Relaxed structures from a DFT study of these cases:
- solid Ba(C14H23)2(thf) (C14H23 has SMILES CC(C)c1cc(C(C)C)c(C(C)C)[cH-]1); molecular crystal, 2 formula units per primitive cell, hypothetical packing copied from the Sr analogue
- gaseous Ba(C14H23)2(thf) (C14H23 has SMILES CC(C)c1cc(C(C)C)c(C(C)C)[cH-]1); 2 formula units per primitive cell, hypothetical packing copied from the Sr analogue

They can include metastable forms, forms that only their symmetry keeps from distorting, and reference structures, such as a clean host or a free molecule. Many lattices were held, and may come from another functional.

The crystal (BaC32H54O), relaxed in rev-vdW-DF2 with the lattice free:
{"group": "C2/c", "cell": {"a": 13.846, "b": 12.389, "c": 18.663, "beta": 107.35}, "sites": [["Ba", "4e", 0, 0.117, 0.25], ["C", "8f", 0.0012, 0.4086, 0.1177], ["C", "8f", 0.0467, 0.2888, 0.7848], ["C", "8f", 0.0674, 0.3186, 0.1012], ["C", "8f", 0.0873, 0.1741, 0.7866], ["C", "8f", 0.0888, 0.0273, 0.6003], ["C", "8f", 0.1193, 0.2526, 0.1699], ["C", "8f", 0.1422, 0.3217, 0.5926], ["C", "8f", 0.145, 0.3651, 0.0652], ["C", "8f", 0.1474, 0.0781, 0.1003], ["C", "8f", 0.1498, 0.2897, 0.2456], ["C", "8f", 0.1581, 0.1461, 0.1697], ["C", "8f", 0.1818, 0.1494, 0.416], ["C", "8f", 0.207, 0.2076, 0.2925], ["C", "8f", 0.2121, 0.1185, 0.2453], ["C", "8f", 0.2471, 0.214, 0.3772], ["C", "8f", 0.2492, 0.4465, 0.9105], ["H", "8f", 0.0109, 0.0118, 0.6022], ["H", "8f", 0.0173, 0.2645, 0.0587], ["H", "8f", 0.0247, 0.306, 0.8358], ["H", "8f", 0.0361, 0.4551, 0.4335], ["H", "8f", 0.0465, 0.4657, 0.1598], ["H", "8f", 0.0581, 0.3757, 0.36], ["H", "8f", 0.0821, 0.0751, 0.5491], ["H", "8f", 0.0932, 0.2697, 0.6147], ["H", "8f", 0.1036, 0.181, 0.4018], ["H", "8f", 0.1036, 0.1256, 0.0511], ["H", "8f", 0.1039, 0.3481, 0.7809], ["H", "8f", 0.1076, 0.4111, 0.0138], ["H", "8f", 0.1154, 0.3177, 0.5308], ["H", "8f", 0.1213, 0.143, 0.844], ["H", "8f", 0.1275, 0.0778, 0.6491], ["H", "8f", 0.1327, 0.4053, 0.6092], ["H", "8f", 0.1334, 0.3689, 0.2649], ["H", "8f", 0.1436, 0.1676, 0.7555], ["H", "8f", 0.1796, 0.0629, 0.4008], ["H", "8f", 0.1903, 0.3004, 0.0504], ["H", "8f", 0.1976, 0.4198, 0.105], ["H", "8f", 0.2023, 0.4947, 0.8632], ["H", "8f", 0.2077, 0.3716, 0.9133], ["H", "8f", 0.2125, 0.1541, 0.4777], ["H", "8f", 0.2427, 0.2998, 0.3926], ["H", "8f", 0.2427, 0.0078, 0.0373], ["H", "8f", 0.2494, 0.4583, 0.7363], ["O", "4e", 0, 0.1062, 0.75]]}

A free molecule (1 Ba, 32 C, 54 H and 1 O atoms), relaxed in rev-vdW-DF2:
88
pbc="F F F"
H -1.35 2.551 1.515
H -0.496 4.08 1.812
H 0.27 2.858 0.787
H -1.532 2.295 4.118
H -0.043 2.275 5.088
H -0.595 3.795 4.324
H -0.362 -2.77 -1.679
H 0.887 -4.03 -1.775
H 1.117 -2.681 -0.654
H -0.112 -2.505 -4.276
H 1.479 -2.091 -4.951
H 1.191 -3.718 -4.267
H 4.203 -0.92 1.602
H 4.399 -2.591 1.025
H 3.277 -1.481 0.192
H 2.333 -3.067 4.134
H 3.868 -3.501 3.329
H 3.617 -1.85 3.968
H -1.312 -2.941 0.765
H -2.168 -3.96 1.943
H -2.463 -2.2 1.912
H -1.864 -2.221 4.479
H -1.501 -3.965 4.384
H -0.269 -2.816 4.984
H 4.063 1.979 -0.809
H 3.724 3.631 -0.245
H 2.78 2.256 0.389
H 2.224 3.651 -3.696
H 3.424 4.435 -2.629
H 3.717 2.789 -3.264
H -1.837 2.538 -1.068
H -2.685 3.338 -2.409
H -2.532 1.561 -2.391
H -1.487 1.792 -4.801
H -1.596 3.569 -4.681
H -0.026 2.779 -5.012
H -3.765 -0.077 1.545
H -3.508 1.404 0.561
H -3.307 -0.828 -2.224
H -2.877 -2.221 -1.174
H -5.956 0.117 0.491
H -5.251 0.791 -1.004
H -5.538 -1.589 -1.594
H -4.979 -2.101 0.022
H 1.306 2.814 3.043
H 2.513 -2.325 -2.677
H 2.062 -3.125 1.65
H 0.208 -3.538 2.63
H 1.487 3.58 -1.309
H -0.194 3.54 -2.629
H 2.662 0.734 2.244
H -1.516 0.009 3.252
H 3.133 0.008 -1.688
H -0.829 -0.309 -3.477
O -2.763 -0.354 -0.265
C -0.351 2.993 1.693
C -0.51 2.704 4.19
C 0.731 -2.944 -1.657
C 0.974 -2.645 -4.145
C 3.665 -1.784 1.178
C 3.125 -2.698 3.464
C -1.687 -2.977 1.803
C -1.076 -2.957 4.249
C 3.257 2.67 -0.514
C 2.943 3.475 -2.882
C -2.009 2.503 -2.158
C -0.965 2.695 -4.445
C -3.776 0.336 0.521
C -3.406 -1.256 -1.21
C -5.096 0.064 -0.19
C -4.861 -1.339 -0.765
C 0.303 2.359 2.936
C 1.427 -2.138 -2.77
C 2.54 -2.24 2.115
C -0.551 -2.756 2.818
C 2.249 2.853 -1.656
C -0.685 2.598 -2.936
C 1.709 0.228 2.403
C -0.483 -0.146 2.932
C 2.13 0.264 -2.034
C 0.054 0.091 -2.973
C 0.501 0.868 2.781
C 1.214 -0.649 -2.616
C 1.484 -1.179 2.326
C 0.119 -1.41 2.663
C 1.55 1.568 -2.034
C 0.259 1.459 -2.626
Ba -0.017 -0.002 -0.002

A free molecule (1 Ba, 32 C, 54 H and 1 O atoms), relaxed in rev-vdW-DF2:
88
pbc="F F F"
H 2.848 0.728 1.941
H 2.711 1.896 3.278
H 1.24 1.311 2.488
H 4.484 2.468 0.815
H 3.88 4.1 0.456
H 4.19 3.613 2.149
H -2.097 -1.93 -2.061
H -3.211 -1.099 -3.175
H -1.96 -0.162 -2.347
H -4.259 -2.826 -0.84
H -5.41 -1.651 -0.167
H -5.283 -1.866 -1.938
H -1.869 3.834 -1.692
H -2.713 3.143 -3.096
H -2.333 2.119 -1.685
H 0.832 3.515 -4.334
H -0.865 3.987 -4.635
H 0.026 4.654 -3.235
H 1.311 -1.273 -4.412
H 1.47 -1.389 -2.641
H 0.037 -0.602 -3.372
H 3.792 -0.25 -2.849
H 3.554 -0.119 -4.607
H 3.919 1.338 -3.638
H -0.698 2.716 2.229
H -2.431 3.021 2.473
H -1.295 3.261 3.82
H -3.831 1.426 3.933
H -3.052 0.053 4.75
H -2.701 1.722 5.286
H 0.887 -0.849 3.186
H 1.015 -2.432 3.983
H 0.846 -2.35 2.21
H -1.195 -3.944 2.414
H -1.004 -3.94 4.181
H -2.567 -3.479 3.445
H 3.413 -1.982 -0.931
H 3.176 -1.952 0.849
H 0.347 -4.042 0.225
H 0.206 -3.483 -1.476
H 4.204 -4.22 -0.365
H 3.028 -4.37 0.969
H 1.898 -5.585 -0.86
H 2.4 -4.35 -2.047
H 1.743 3.585 1.661
H -4.127 0.225 -1.223
H -0.761 1.713 -3.624
H 1.497 1.207 -4.282
H -0.82 0.833 3.914
H -1.274 -1.486 4.257
H -0.06 3.562 -0.195
H 3.373 0.967 -0.876
H -3.128 1.528 0.775
H -2.252 -2.738 0.691
O 1.467 -2.35 -0.271
C 2.287 1.61 2.3
C 3.814 3.267 1.172
C -2.671 -0.998 -2.218
C -4.711 -1.833 -0.996
C -1.955 2.935 -2.324
C -0.127 3.752 -3.849
C 1.127 -0.738 -3.465
C 3.369 0.386 -3.645
C -1.524 2.62 2.953
C -2.895 1.087 4.405
C 0.52 -1.888 3.159
C -1.474 -3.41 3.338
C 2.907 -2.476 -0.082
C 0.906 -3.643 -0.641
C 3.181 -3.975 -0.048
C 2.104 -4.515 -0.998
C 2.37 2.757 1.278
C -3.627 -0.746 -1.04
C -0.603 2.587 -2.96
C 1.869 0.612 -3.426
C -1.739 1.165 3.389
C -1.014 -1.948 3.285
C 0.61 2.83 -0.651
C 2.41 1.466 -1.002
C -2.723 0.549 1.04
C -2.262 -1.688 0.99
C 1.815 2.36 -0.07
C -2.893 -0.632 0.276
C 0.453 2.235 -1.938
C 1.584 1.395 -2.161
C -1.993 0.235 2.225
C -1.719 -1.164 2.198
Ba 0.003 0.001 0.005
